Relaxed structures: Cu2Al3 with Pd on 1 of 8 Cu sites and Zn on 1 of 12 Al sites

The cell and atoms relaxed within their starting symmetry. The learned potential PET-MAD chose the sites of any additives.

The crystal (Al11Cu7PdZn), relaxed in r2SCAN:
{"group": "Cm", "cell": {"a": 9.936, "b": 8.256, "c": 8.705, "beta": 124.77}, "sites": [["Al", "2a", 0, 0.5, 0.9956], ["Al", "2a", 0.0125, 0, 0.6697], ["Al", "2a", 0.4893, 0, 0.3395], ["Al", "2a", 0.4937, 0.5, 0.3347], ["Al", "2a", 0.499, 0.5, 0.0006], ["Al", "4b", 0.2366, 0.2533, 0.8301], ["Al", "4b", 0.2537, 0.2459, 0.5019], ["Al", "4b", 0.2597, 0.2482, 0.1646], ["Cu", "2a", 0.2406, 0, 0.3287], ["Cu", "2a", 0.2576, 0, 0.6688], ["Cu", "2a", 0.2597, 0.5, 0.6691], ["Cu", "4b", 0.005, 0.2497, 0.1646], ["Cu", "4b", 0.4924, 0.2532, 0.8353], ["Pd", "2a", 0.2424, 0.5, 0.3335], ["Zn", "2a", 0.0101, 0.5, 0.6669]]}
